Relaxed structures: Fm-3m VN(100) on Fm-3m Ag(100)

1 cell of VN(100) on 1 of Ag(100), with [01-1] along [011]; the film is strained by −0.4% and −0.4% in the plane and +0.5% along its normal. The learned potential PET-MAD placed the film on the substrate, for up to three pairs of terminations. DFT then relaxed up to 6 Å on each side of the interface, with the rest of the substrate held and the rest of the film rigid, and the same atoms of each slab alone.

The slab of Fm-3m Ag(100) alone (6 Ag atoms), relaxed in r2SCAN+rVV10:
6
Lattice="2.8869 0 0 0 2.8869 0 0 0 24" pbc="T T F"
Ag 1.441 1.445 6.93
Ag 2.885 0 8.938
Ag 1.444 1.445 10.983
Ag 0.001 0.002 13.045
Ag 1.444 1.445 15.079
Ag 0 0.002 17.066

The strained slab of Fm-3m VN(100) alone (6 N and 6 V atoms), relaxed in r2SCAN+rVV10:
12
Lattice="2.8869 0 0 0 2.8869 0 0 0 24" pbc="T T F"
N 0.033 2.586 6.695
V 1.477 1.142 6.963
V 0.034 2.578 8.789
N 1.478 1.135 8.897
N 0.034 2.569 10.93
V 1.477 1.124 11.05
N 1.479 1.144 13.021
V 0.036 2.587 13.021
N 0.04 2.584 15.057
V 1.481 1.14 15.174
V 0.036 2.588 16.976
N 1.484 1.147 17.229
